Relaxed structures: I4/mmm WSi2(001) on Pm-3m MgAu(100)

5 cells of WSi2(001) on 5 of MgAu(100), with [1-20] along [012]; the film is strained by +1.6% and +1.6% in the plane and −0.4% along its normal. The learned potential PET-MAD placed the film on the substrate, for up to three pairs of terminations. DFT then relaxed up to 6 Å on each side of the interface, with the rest of the substrate held and the rest of the film rigid, and the same atoms of each slab alone.

The interface (20 Au, 20 Mg, 30 Si and 15 W atoms), relaxed in r2SCAN+rVV10:
85
Lattice="3.2533 6.5066 0 -6.5066 3.2533 0 0 0 38.4" pbc="T T F"
Mg -0.003 0.001 7.563
Mg -3.257 3.254 7.563
Mg -0.003 3.254 7.563
Mg -3.257 6.508 7.563
Mg -0.003 6.508 7.563
Au -1.628 1.627 9.038
Au -4.881 4.881 9.038
Au -1.628 4.881 9.038
Au 1.626 4.881 9.038
Au -1.628 8.134 9.038
Mg -0.001 0.002 10.733
Mg -3.254 3.255 10.733
Mg -0.001 3.255 10.733
Mg -3.254 6.508 10.733
Mg -0.001 6.508 10.733
Au -1.627 1.627 12.335
Au -4.88 4.88 12.335
Au -1.627 4.88 12.335
Au 1.627 4.88 12.335
Au -1.627 8.133 12.335
Mg 0 0 13.925
Mg -3.242 3.228 13.963
Mg 0.026 3.265 13.963
Mg -3.28 6.494 13.963
Mg -0.013 6.532 13.963
Au -1.54 1.589 15.61
Au -4.918 4.792 15.611
Au -1.627 4.879 15.568
Au 1.663 4.967 15.609
Au -1.715 8.171 15.61
Mg -3.315 3.146 17.184
Mg 0.104 3.192 17.184
Mg -3.36 6.566 17.181
Mg 0.059 6.611 17.181
Mg 3.253 6.505 17.428
Au -1.628 4.879 18.356
Au -1.597 1.828 18.909
Au -4.676 4.848 18.907
Au 1.421 4.912 18.908
Au -1.66 7.923 18.908
Si 0.274 2.331 20.669
Si -4.174 2.971 20.668
Si -1.631 4.873 20.703
Si 0.91 6.78 20.669
Si -3.536 7.415 20.669
W -1.96 2.583 21.913
W 0.659 4.546 21.913
W -3.922 5.202 21.912
W -1.304 7.165 21.912
W 3.248 6.5 21.963
Si 0.326 2.268 23.188
Si -4.238 2.916 23.188
Si -1.632 4.874 23.19
Si 0.974 6.832 23.188
Si -3.59 7.48 23.188
Si -1.96 2.596 24.497
Si 0.645 4.545 24.497
Si -3.909 5.202 24.497
Si 3.248 6.5 24.501
Si -1.304 7.151 24.497
W 0.32 2.271 25.79
W -4.234 2.922 25.79
W -1.632 4.874 25.79
W 0.971 6.826 25.79
W -3.584 7.476 25.79
Si -1.957 2.595 27.065
Si 0.646 4.547 27.065
Si -3.909 5.197 27.065
Si 3.249 6.499 27.065
Si -1.306 7.149 27.065
Si 0.322 2.268 28.36
Si -4.233 2.919 28.36
Si -1.63 4.871 28.36
Si 0.973 6.823 28.36
Si -3.582 7.474 28.36
W -1.957 2.595 29.617
W 0.646 4.548 29.617
W -3.909 5.198 29.617
W 3.249 6.5 29.617
W -1.306 7.15 29.617
Si 0.322 2.269 30.853
Si -4.232 2.92 30.853
Si -1.63 4.871 30.853
Si 0.973 6.823 30.853
Si -3.582 7.474 30.853

The strained slab of I4/mmm WSi2(001) alone (30 Si and 15 W atoms), relaxed in r2SCAN+rVV10:
45
Lattice="3.2533 6.5066 0 -6.5066 3.2533 0 0 0 24" pbc="T T F"
Si 0.317 2.272 6.945
Si -4.237 2.923 6.946
Si -1.635 4.875 6.945
Si 0.968 6.827 6.945
Si -3.587 7.478 6.945
W -1.96 2.598 8.143
W 0.643 4.55 8.143
W -3.912 5.2 8.143
W 3.245 6.502 8.143
W -1.31 7.152 8.144
Si 0.317 2.272 9.424
Si -4.237 2.923 9.424
Si -1.635 4.875 9.424
Si 0.968 6.827 9.424
Si -3.587 7.478 9.424
Si -1.96 2.598 10.715
Si 0.642 4.55 10.715
Si -3.912 5.2 10.715
Si 3.245 6.502 10.715
Si -1.31 7.152 10.715
W 0.317 2.273 12.001
W -4.238 2.923 12.001
W -1.635 4.875 12.001
W 0.968 6.827 12.001
W -3.587 7.478 12.001
Si -1.96 2.596 13.277
Si 0.642 4.548 13.277
Si -3.912 5.199 13.277
Si 3.245 6.5 13.277
Si -1.309 7.151 13.277
Si 0.318 2.27 14.572
Si -4.236 2.921 14.572
Si -1.634 4.873 14.572
Si 0.969 6.825 14.572
Si -3.586 7.475 14.572
W -1.96 2.597 15.829
W 0.642 4.549 15.829
W -3.912 5.2 15.829
W 3.245 6.501 15.829
W -1.31 7.152 15.829
Si 0.319 2.271 17.065
Si -4.236 2.921 17.065
Si -1.633 4.873 17.065
Si 0.969 6.825 17.065
Si -3.585 7.476 17.065

The interface (20 Au, 20 Mg, 30 Si and 15 W atoms), relaxed in r2SCAN+rVV10:
85
Lattice="3.2533 6.5066 0 -6.5066 3.2533 0 0 0 38.4" pbc="T T F"
Au -1.629 1.624 7.407
Au -4.883 4.878 7.407
Au -1.629 4.878 7.407
Au 1.624 4.878 7.407
Au -1.63 8.131 7.407
Mg -3.256 3.252 8.87
Mg -0.003 3.252 8.87
Mg -3.256 6.505 8.87
Mg -0.003 6.505 8.87
Mg 3.251 6.505 8.87
Au -1.627 1.628 10.577
Au -4.88 4.881 10.577
Au -1.627 4.881 10.577
Au 1.627 4.881 10.577
Au -1.627 8.135 10.577
Mg 0 0 12.184
Mg -3.253 3.253 12.184
Mg 0 3.253 12.184
Mg -3.253 6.507 12.184
Mg 0 6.507 12.184
Au -1.631 1.659 13.779
Au -4.879 4.867 13.78
Au -1.63 4.856 13.785
Au 1.655 4.886 13.774
Au -1.656 8.14 13.796
Mg -0.043 0.061 15.401
Mg -3.311 3.227 15.422
Mg 0.062 3.281 15.365
Mg -3.236 6.442 15.392
Mg 0.009 6.523 15.353
Au -1.602 4.777 16.984
Au 1.726 4.833 17.019
Au -1.788 8.156 17.021
Au -1.534 1.794 17.07
Au -4.933 4.906 17.12
Mg 0.017 6.574 18.26
Mg -3.381 3.17 18.659
Mg -3.108 6.351 18.709
Mg 3.133 6.561 18.744
Mg 0.085 3.45 18.819
Si -0.661 1.824 20.846
Si -2.403 4.427 20.815
Si 0.083 6.291 20.789
Si -4.482 7.131 20.839
Si -1.882 8.871 20.824
W -2.876 2.146 22.08
W -0.226 4.067 22.08
W -4.801 4.736 22.121
W 2.374 6.066 22.082
W -2.209 6.669 22.078
Si -2.537 4.39 23.341
Si 0.076 6.37 23.329
Si -4.457 7.004 23.346
Si -1.887 8.982 23.346
Si -0.558 1.82 23.352
Si -2.848 2.132 24.649
Si -0.25 4.094 24.655
Si -4.801 4.739 24.65
Si 2.351 6.035 24.653
Si -2.194 6.69 24.65
W -0.572 1.81 25.947
W -2.524 4.413 25.947
W 0.078 6.365 25.947
W -4.476 7.015 25.947
W -1.874 8.967 25.947
Si -2.849 2.134 27.223
Si -0.247 4.086 27.223
Si -4.801 4.736 27.223
Si 2.356 6.038 27.223
Si -2.199 6.688 27.223
Si -0.571 1.807 28.518
Si -2.523 4.41 28.518
Si 0.08 6.362 28.518
Si -4.475 7.013 28.518
Si -1.872 8.965 28.518
W -2.849 2.135 29.775
W -0.247 4.086 29.775
W -4.801 4.737 29.775
W 2.356 6.038 29.775
W -2.199 6.689 29.775
Si -0.57 1.808 31.011
Si -2.522 4.41 31.011
Si 0.08 6.362 31.011
Si -4.474 7.013 31.011
Si -1.872 8.965 31.011
